Relaxed structures from a DFT study of interstitial Si at the Frank partial of interstitial type in Si (Fd-3m)

They can include metastable forms and reference structures, such as a clean host or a free molecule. Learned potentials proposed many of the starting structures, and made any amorphous part.

The defect in the dipole's cell (Si625), relaxed in r2SCAN:
625
Lattice="20.0514 -20.3168 -0.0005 20.2121 20.3168 -0.0013 0 0 15.3992" pbc="T T T"
Si 25.357 -12.412 0.021
Si 18.656 -9.754 0.022
Si 14.126 -9.138 0.011
Si 20.903 -9.014 0.041
Si 14.14 -6.751 0.048
Si 29.942 4.297 0.015
Si 29.976 6.663 -0.003
Si 25.579 6.818 0.038
Si 18.805 9.02 0.035
Si 25.587 9.208 0.004
Si 21.052 9.774 0.014
Si 14.334 12.392 0.017
Si 25.372 -10.072 0.06
Si 27.658 -9.555 0.104
Si 27.66 -7.179 0.122
Si 20.927 -6.663 0.079
Si 23.207 -5.985 0.098
Si 16.376 -5.888 0.07
Si 23.251 -3.607 0.136
Si 16.39 -3.511 0.119
Si 11.801 -2.801 0.122
Si 18.67 -2.736 0.126
Si 21.072 2.75 0.114
Si 27.94 2.829 0.08
Si 23.362 3.528 0.093
Si 16.467 3.601 0.136
Si 23.353 5.915 0.056
Si 16.508 5.976 0.096
Si 9.784 6.544 0.132
Si 18.787 6.668 0.074
Si 12.051 7.119 0.119
Si 12.048 9.496 0.103
Si 14.327 10.047 0.056
Si 29.942 -6.665 0.158
Si 29.963 -4.303 0.231
Si 25.538 -2.91 0.16
Si 18.726 -0.364 0.187
Si 21.006 0.376 0.182
Si 14.178 2.888 0.165
Si 9.762 4.151 0.177
Si 25.538 -0.483 0.269
Si 14.18 0.471 0.278
Si 11.916 -0.293 0.427
Si 27.814 0.244 0.403
Si 8.282 -1.328 1.471
Si 31.354 1.352 1.542
Si 5.993 -1.129 1.595
Si 33.65 1.164 1.592
Si 19.704 -19.145 1.74
Si 35.834 -1.944 1.749
Si 33.733 -1.099 1.691
Si 5.936 1.13 1.651
Si 3.824 1.953 1.736
Si 37.765 1.983 1.715
Si 22.054 18.357 1.726
Si 19.901 19.161 1.742
Si 17.568 -15.992 1.846
Si 6.375 -4.745 1.844
Si 8.497 -3.619 1.843
Si 19.921 15.22 1.849
Si 22.113 16.017 1.831
Si 24.115 -16.068 1.869
Si 19.761 -15.205 1.86
Si 26.444 -13.266 1.945
Si 13.088 -13.186 1.876
Si 19.759 -12.873 1.901
Si 15.271 -12.218 1.894
Si 21.992 -12.151 1.921
Si 15.279 -9.86 1.93
Si 10.811 -9.538 1.902
Si 17.508 -9.012 1.949
Si 10.856 -7.165 1.894
Si 33.331 -4.745 1.899
Si 35.62 -4.246 1.871
Si 31.189 3.671 1.861
Si 6.361 4.728 1.899
Si 33.311 4.802 1.852
Si 28.827 7.282 1.92
Si 22.203 9.034 1.942
Si 28.88 9.65 1.911
Si 24.425 9.905 1.925
Si 17.702 12.156 1.913
Si 24.427 12.263 1.888
Si 19.934 12.888 1.893
Si 13.257 13.243 1.948
Si 26.607 13.249 1.871
Si 28.747 -10.468 2.032
Si 22.014 -9.816 1.962
Si 24.29 -9.197 1.985
Si 24.312 -6.834 2.019
Si 17.525 -6.651 1.989
Si 26.593 -6.226 2.043
Si 12.981 -6.013 1.975
Si 19.787 -5.883 2.006
Si 12.97 -3.581 2.038
Si 19.82 -3.519 2.047
Si 15.233 -2.731 2.05
Si 24.493 2.745 2.038
Si 19.909 3.528 2.038
Si 26.755 3.603 2.004
Si 19.933 5.893 2.001
Si 26.734 6.059 1.96
Si 13.121 6.187 2.045
Si 22.196 6.669 1.979
Si 15.399 6.819 2.019
Si 8.698 7.474 2.042
Si 15.417 9.182 1.983
Si 17.69 9.819 1.957
Si 10.969 10.392 2.042
Si 31.019 -7.56 2.061
Si 26.627 -3.817 2.077
Si 28.908 -3.194 2.131
Si 22.109 -2.794 2.062
Si 22.14 -0.415 2.116
Si 17.581 0.422 2.118
Si 17.616 2.797 2.061
Si 10.799 3.147 2.136
Si 13.082 3.786 2.081
Si 15.313 -0.338 2.175
Si 24.408 0.345 2.163
Si 28.82 -0.745 2.42
Si 10.875 0.714 2.429
Si 8.815 -0.062 3.333
Si 30.841 0.07 3.377
Si 5.006 -1.912 3.541
Si 34.637 1.95 3.541
Si 32.522 -1.585 3.603
Si 2.846 -1.155 3.645
Si 36.788 1.176 3.647
Si 7.136 1.596 3.572
Si 20.727 -18.344 3.672
Si 36.826 -1.138 3.673
Si 2.815 1.156 3.658
Si 18.91 18.357 3.685
Si 20.833 -16.004 3.778
Si 23.049 -15.27 3.798
Si 16.469 -15.22 3.771
Si 23.081 -12.958 3.841
Si 16.436 -12.898 3.812
Si 18.649 -12.097 3.828
Si 11.96 -10.209 3.821
Si 7.565 -7.666 3.805
Si 9.705 -6.514 3.807
Si 5.166 -4.198 3.757
Si 9.723 -4.129 3.792
Si 32.246 -3.879 3.816
Si 7.445 3.874 3.821
Si 29.97 4.192 3.803
Si 34.513 4.242 3.763
Si 29.992 6.587 3.809
Si 32.128 7.744 3.8
Si 27.732 10.292 3.83
Si 21.047 12.116 3.823
Si 23.254 12.937 3.804
Si 16.616 12.955 3.841
Si 16.638 15.27 3.797
Si 23.211 15.257 3.763
Si 18.851 16.014 3.775
Si 25.36 -12.406 3.869
Si 25.377 -10.065 3.906
Si 18.654 -9.757 3.869
Si 27.663 -9.544 3.95
Si 14.122 -9.15 3.856
Si 20.902 -9.014 3.888
Si 14.138 -6.76 3.894
Si 20.926 -6.663 3.927
Si 23.206 -5.982 3.946
Si 16.373 -5.894 3.917
Si 23.343 5.913 3.912
Si 16.509 5.975 3.947
Si 18.788 6.667 3.924
Si 25.575 6.793 3.885
Si 18.804 9.02 3.885
Si 25.585 9.193 3.85
Si 21.051 9.773 3.863
Si 14.33 10.042 3.908
Si 14.342 12.387 3.872
Si 27.659 -7.163 3.964
Si 29.925 -6.592 3.977
Si 29.939 -4.192 4.02
Si 23.247 -3.605 3.984
Si 16.387 -3.515 3.967
Si 25.533 -2.901 4.008
Si 11.801 -2.802 3.972
Si 18.666 -2.739 3.974
Si 18.717 -0.367 4.035
Si 20.991 0.375 4.03
Si 21.055 2.748 3.972
Si 27.91 2.825 3.953
Si 14.181 2.888 4.016
Si 23.335 3.529 3.959
Si 16.471 3.599 3.987
Si 9.76 4.149 4.026
Si 9.784 6.541 3.981
Si 12.054 7.107 3.969
Si 12.054 9.478 3.953
Si 25.522 -0.475 4.119
Si 14.183 0.47 4.129
Si 11.917 -0.293 4.278
Si 27.78 0.289 4.259
Si 8.279 -1.327 5.319
Si 31.371 1.377 5.31
Si 5.99 -1.129 5.444
Si 33.657 1.158 5.445
Si 33.708 -1.106 5.537
Si 5.93 1.13 5.502
Si 19.727 -19.146 5.601
Si 35.817 -1.943 5.596
Si 3.815 1.952 5.588
Si 37.795 1.984 5.583
Si 22.061 18.355 5.588
Si 19.911 19.16 5.611
Si 24.114 -16.069 5.721
Si 17.565 -15.991 5.687
Si 19.758 -15.204 5.704
Si 13.089 -13.187 5.718
Si 19.758 -12.874 5.747
Si 15.271 -12.218 5.739
Si 10.812 -9.549 5.743
Si 10.857 -7.172 5.738
Si 6.372 -4.74 5.692
Si 33.325 -4.739 5.745
Si 35.617 -4.247 5.717
Si 8.495 -3.616 5.691
Si 31.196 3.675 5.7
Si 6.36 4.727 5.749
Si 33.314 4.804 5.694
Si 28.846 7.24 5.741
Si 28.889 9.621 5.741
Si 24.424 12.268 5.73
Si 19.937 12.886 5.747
Si 26.602 13.256 5.717
Si 19.927 15.218 5.705
Si 22.118 16.015 5.686
Si 26.442 -13.268 5.793
Si 21.992 -12.152 5.768
Si 15.278 -9.862 5.776
Si 22.012 -9.818 5.809
Si 24.288 -9.199 5.832
Si 17.507 -9.014 5.796
Si 17.522 -6.654 5.837
Si 12.982 -6.018 5.822
Si 26.733 6.056 5.815
Si 22.193 6.67 5.835
Si 22.2 9.036 5.793
Si 15.418 9.181 5.835
Si 17.691 9.816 5.81
Si 24.42 9.912 5.764
Si 17.705 12.152 5.77
Si 13.253 13.247 5.793
Si 28.745 -10.469 5.876
Si 31.012 -7.553 5.867
Si 24.308 -6.837 5.866
Si 26.589 -6.229 5.89
Si 19.783 -5.886 5.854
Si 26.622 -3.822 5.92
Si 12.971 -3.584 5.886
Si 19.815 -3.522 5.895
Si 22.101 -2.798 5.91
Si 15.235 -2.732 5.9
Si 24.487 2.741 5.894
Si 17.617 2.797 5.917
Si 19.91 3.528 5.899
Si 26.747 3.604 5.874
Si 13.082 3.785 5.932
Si 19.931 5.893 5.855
Si 13.121 6.186 5.898
Si 15.4 6.817 5.87
Si 8.697 7.473 5.889
Si 10.966 10.396 5.869
Si 28.901 -3.185 5.97
Si 22.12 -0.419 5.962
Si 15.316 -0.339 6.027
Si 24.377 0.34 6.007
Si 17.586 0.421 5.973
Si 10.799 3.147 5.985
Si 28.8 -0.732 6.258
Si 10.874 0.714 6.277
Si 30.835 0.111 7.148
Si 8.814 -0.062 7.181
Si 5.013 -1.913 7.395
Si 32.484 -1.575 7.448
Si 7.136 1.597 7.42
Si 34.637 1.954 7.391
Si 20.727 -18.345 7.538
Si 2.856 -1.154 7.502
Si 36.797 -1.139 7.529
Si 2.816 1.157 7.518
Si 36.785 1.175 7.497
Si 18.888 18.358 7.54
Si 20.823 -16.005 7.628
Si 23.042 -15.274 7.648
Si 16.478 -15.218 7.615
Si 7.569 -7.667 7.642
Si 9.707 -6.512 7.65
Si 5.169 -4.199 7.61
Si 9.723 -4.127 7.637
Si 34.525 4.248 7.602
Si 32.135 7.751 7.644
Si 16.632 15.273 7.647
Si 23.215 15.252 7.617
Si 18.846 16.014 7.625
Si 23.074 -12.963 7.691
Si 16.44 -12.896 7.656
Si 25.355 -12.415 7.718
Si 18.651 -12.098 7.675
Si 11.962 -10.203 7.667
Si 18.652 -9.758 7.716
Si 14.125 -9.147 7.704
Si 20.899 -9.02 7.737
Si 14.14 -6.757 7.743
Si 32.235 -3.879 7.661
Si 7.446 3.876 7.67
Si 29.984 4.197 7.652
Si 30.001 6.593 7.652
Si 25.57 6.833 7.719
Si 18.805 9.021 7.739
Si 25.582 9.219 7.688
Si 21.051 9.774 7.716
Si 27.741 10.291 7.659
Si 21.049 12.116 7.676
Si 14.335 12.391 7.72
Si 23.258 12.931 7.657
Si 16.611 12.958 7.691
Si 25.368 -10.077 7.754
Si 27.654 -9.56 7.796
Si 27.647 -7.186 7.807
Si 20.919 -6.67 7.775
Si 29.925 -6.652 7.794
Si 23.196 -5.996 7.794
Si 16.376 -5.892 7.767
Si 29.941 -4.287 7.806
Si 23.235 -3.62 7.831
Si 16.39 -3.513 7.817
Si 11.802 -2.801 7.82
Si 18.67 -2.737 7.826
Si 21.07 2.749 7.831
Si 27.923 2.815 7.806
Si 23.358 3.53 7.825
Si 16.467 3.6 7.838
Si 23.35 5.917 7.764
Si 16.508 5.975 7.798
Si 9.783 6.544 7.83
Si 18.787 6.668 7.777
Si 12.05 7.12 7.817
Si 12.047 9.497 7.797
Si 14.327 10.046 7.757
Si 25.518 -2.933 7.855
Si 18.728 -0.365 7.893
Si 21.009 0.375 7.894
Si 14.179 2.887 7.867
Si 9.761 4.151 7.875
Si 25.477 -0.506 7.95
Si 14.182 0.47 7.979
Si 11.917 -0.293 8.126
Si 27.71 0.233 8.093
Si 31.369 1.413 9.092
Si 8.285 -1.329 9.169
Si 5.997 -1.129 9.296
Si 33.645 1.163 9.285
Si 33.652 -1.099 9.399
Si 5.938 1.13 9.353
Si 3.825 1.953 9.44
Si 37.764 1.982 9.448
Si 22.058 18.355 9.435
Si 19.704 -19.145 9.459
Si 17.551 -15.992 9.542
Si 6.378 -4.749 9.542
Si 8.499 -3.62 9.541
Si 35.773 -1.933 9.453
Si 33.338 4.825 9.531
Si 22.115 16.015 9.536
Si 19.906 19.161 9.457
Si 24.113 -16.067 9.57
Si 19.747 -15.21 9.557
Si 26.442 -13.266 9.643
Si 13.105 -13.165 9.561
Si 19.747 -12.881 9.599
Si 15.285 -12.207 9.584
Si 21.98 -12.166 9.619
Si 15.285 -9.851 9.625
Si 10.818 -9.531 9.588
Si 17.512 -9.009 9.645
Si 10.857 -7.16 9.584
Si 33.317 -4.737 9.59
Si 35.608 -4.242 9.566
Si 31.227 3.715 9.556
Si 6.36 4.729 9.598
Si 26.734 6.12 9.638
Si 28.864 7.279 9.581
Si 22.203 9.037 9.643
Si 28.89 9.648 9.581
Si 24.427 9.906 9.62
Si 17.701 12.157 9.621
Si 24.429 12.262 9.585
Si 19.934 12.888 9.597
Si 13.246 13.25 9.642
Si 26.61 13.245 9.565
Si 19.922 15.22 9.555
Si 28.743 -10.467 9.727
Si 21.996 -9.836 9.66
Si 24.269 -9.229 9.682
Si 31.004 -7.54 9.728
Si 24.277 -6.877 9.715
Si 17.527 -6.648 9.687
Si 26.551 -6.292 9.738
Si 12.985 -6.01 9.67
Si 19.789 -5.883 9.705
Si 12.972 -3.58 9.735
Si 19.823 -3.518 9.747
Si 28.865 -3.411 9.738
Si 15.236 -2.73 9.749
Si 19.905 3.529 9.745
Si 26.782 3.704 9.674
Si 19.933 5.894 9.704
Si 13.119 6.192 9.745
Si 22.195 6.674 9.683
Si 15.398 6.82 9.719
Si 8.697 7.474 9.74
Si 15.416 9.183 9.684
Si 17.688 9.82 9.66
Si 10.962 10.406 9.725
Si 26.573 -3.912 9.761
Si 22.113 -2.798 9.765
Si 22.157 -0.414 9.829
Si 17.583 0.422 9.822
Si 17.614 2.798 9.765
Si 24.536 2.751 9.762
Si 10.798 3.148 9.835
Si 13.08 3.789 9.781
Si 28.7 -1.073 9.92
Si 15.314 -0.338 9.876
Si 24.439 0.336 9.884
Si 10.876 0.715 10.127
Si 30.629 -0.079 10.656
Si 8.818 -0.064 11.032
Si 5.015 -1.916 11.242
Si 32.392 -1.56 11.301
Si 2.857 -1.155 11.348
Si 7.141 1.596 11.271
Si 34.571 1.961 11.251
Si 20.732 -18.345 11.382
Si 36.793 -1.133 11.368
Si 2.82 1.156 11.364
Si 36.734 1.181 11.36
Si 18.884 18.362 11.384
Si 20.824 -16.005 11.477
Si 23.042 -15.273 11.498
Si 16.462 -15.219 11.473
Si 23.073 -12.962 11.542
Si 16.43 -12.895 11.513
Si 18.643 -12.101 11.528
Si 11.993 -10.133 11.517
Si 7.572 -7.673 11.497
Si 9.71 -6.517 11.504
Si 5.171 -4.203 11.457
Si 9.725 -4.13 11.489
Si 32.219 -3.877 11.504
Si 7.446 3.876 11.52
Si 34.5 4.257 11.467
Si 30.164 4.484 11.528
Si 30.09 6.792 11.504
Si 32.21 7.852 11.496
Si 25.589 9.204 11.548
Si 27.746 10.282 11.517
Si 21.049 12.117 11.525
Si 23.259 12.931 11.506
Si 16.607 12.965 11.542
Si 16.623 15.282 11.499
Si 23.216 15.252 11.465
Si 18.839 16.018 11.474
Si 25.354 -12.415 11.57
Si 25.367 -10.076 11.607
Si 18.646 -9.762 11.57
Si 14.15 -9.111 11.555
Si 20.893 -9.028 11.589
Si 14.151 -6.732 11.593
Si 20.912 -6.681 11.629
Si 23.188 -6.018 11.648
Si 16.386 -5.879 11.617
Si 28.124 3.333 11.587
Si 23.352 5.919 11.61
Si 16.508 5.976 11.647
Si 18.787 6.669 11.625
Si 25.581 6.812 11.582
Si 18.805 9.021 11.586
Si 12.046 9.497 11.648
Si 21.052 9.775 11.565
Si 14.326 10.047 11.606
Si 14.333 12.393 11.568
Si 27.655 -9.56 11.652
Si 27.646 -7.186 11.664
Si 29.919 -6.632 11.673
Si 29.925 -4.257 11.705
Si 23.226 -3.65 11.685
Si 16.395 -3.505 11.667
Si 25.508 -2.985 11.707
Si 11.802 -2.802 11.671
Si 18.674 -2.733 11.676
Si 18.727 -0.362 11.738
Si 21.005 0.378 11.737
Si 21.065 2.751 11.671
Si 14.178 2.889 11.715
Si 23.348 3.535 11.658
Si 16.466 3.601 11.687
Si 9.761 4.152 11.725
Si 9.783 6.545 11.68
Si 12.05 7.12 11.666
Si 25.511 -0.58 11.844
Si 14.182 0.471 11.829
Si 27.853 -0.427 12.047
Si 11.917 -0.293 11.977
Si 29.318 1.364 11.977
Si 8.285 -1.33 13.02
Si 5.996 -1.13 13.144
Si 33.472 1.189 13.103
Si 33.614 -1.073 13.214
Si 5.938 1.129 13.201
Si 19.71 -19.145 13.3
Si 35.744 -1.909 13.276
Si 3.825 1.953 13.287
Si 37.773 1.982 13.282
Si 22.06 18.354 13.28
Si 19.91 19.162 13.299
Si 24.114 -16.068 13.42
Si 17.554 -15.992 13.39
Si 19.75 -15.207 13.406
Si 13.12 -13.11 13.436
Si 19.751 -12.876 13.45
Si 15.298 -12.18 13.45
Si 10.82 -9.534 13.447
Si 10.858 -7.162 13.442
Si 6.377 -4.749 13.391
Si 33.307 -4.734 13.438
Si 35.593 -4.223 13.413
Si 8.499 -3.621 13.391
Si 31.197 1.626 13.37
Si 6.36 4.728 13.449
Si 33.384 4.899 13.429
Si 28.862 7.28 13.447
Si 24.43 12.262 13.435
Si 19.934 12.888 13.445
Si 26.61 13.245 13.416
Si 19.922 15.221 13.402
Si 22.116 16.014 13.384
Si 26.442 -13.267 13.494
Si 21.986 -12.157 13.47
Si 15.293 -9.832 13.482
Si 22.006 -9.824 13.511
Si 24.282 -9.212 13.536
Si 17.518 -8.999 13.501
Si 17.53 -6.641 13.54
Si 12.985 -6.011 13.524
Si 31.247 3.915 13.532
Si 26.743 6.095 13.517
Si 22.196 6.673 13.531
Si 22.204 9.037 13.492
Si 15.416 9.183 13.532
Si 28.89 9.648 13.451
Si 17.689 9.819 13.508
Si 24.428 9.905 13.471
Si 17.701 12.156 13.466
Si 13.246 13.251 13.49
Si 28.744 -10.469 13.581
Si 31.007 -7.546 13.588
Si 24.302 -6.853 13.572
Si 26.584 -6.256 13.598
Si 19.79 -5.879 13.558
Si 26.617 -3.858 13.635
Si 12.972 -3.58 13.587
Si 19.824 -3.515 13.597
Si 22.113 -2.796 13.611
Si 15.236 -2.73 13.599
Si 24.534 2.748 13.564
Si 17.615 2.798 13.613
Si 19.907 3.529 13.592
Si 26.799 3.661 13.55
Si 13.08 3.789 13.631
Si 19.933 5.894 13.552
Si 13.119 6.192 13.595
Si 15.398 6.82 13.568
Si 8.697 7.473 13.591
Si 10.963 10.402 13.579
Si 22.15 -0.413 13.664
Si 15.315 -0.338 13.726
Si 24.424 0.342 13.717
Si 17.584 0.423 13.67
Si 10.798 3.148 13.685
Si 28.933 -3.38 13.75
Si 10.875 0.715 13.977
Si 28.875 -1.038 14.113
Si 8.817 -0.064 14.882
Si 30.83 0.036 15.013
Si 34.559 1.953 15.043
Si 5.014 -1.917 15.091
Si 7.141 1.596 15.12
Si 20.733 -18.344 15.226
Si 32.522 -1.593 15.183
Si 2.857 -1.155 15.194
Si 36.785 -1.133 15.199
Si 2.82 1.156 15.21
Si 36.727 1.182 15.179
Si 18.879 18.363 15.219
Si 20.825 -16.004 15.326
Si 23.044 -15.272 15.347
Si 16.484 -15.219 15.331
Si 5.171 -4.203 15.306
Si 9.724 -4.128 15.341
Si 34.533 4.245 15.332
Si 16.623 15.282 15.337
Si 23.215 15.252 15.314
Si 18.839 16.019 15.319
Si 23.076 -12.96 15.392
Si 16.441 -12.895 15.368
Si 18.652 -12.095 15.382
Si 11.961 -10.188 15.378
Si 7.569 -7.667 15.351
Si 9.708 -6.513 15.357
Si 32.244 -3.892 15.376
Si 7.447 3.876 15.37
Si 32.134 7.772 15.363
Si 27.741 10.291 15.376
Si 21.049 12.116 15.373
Si 23.259 12.93 15.356
Si 16.608 12.964 15.385
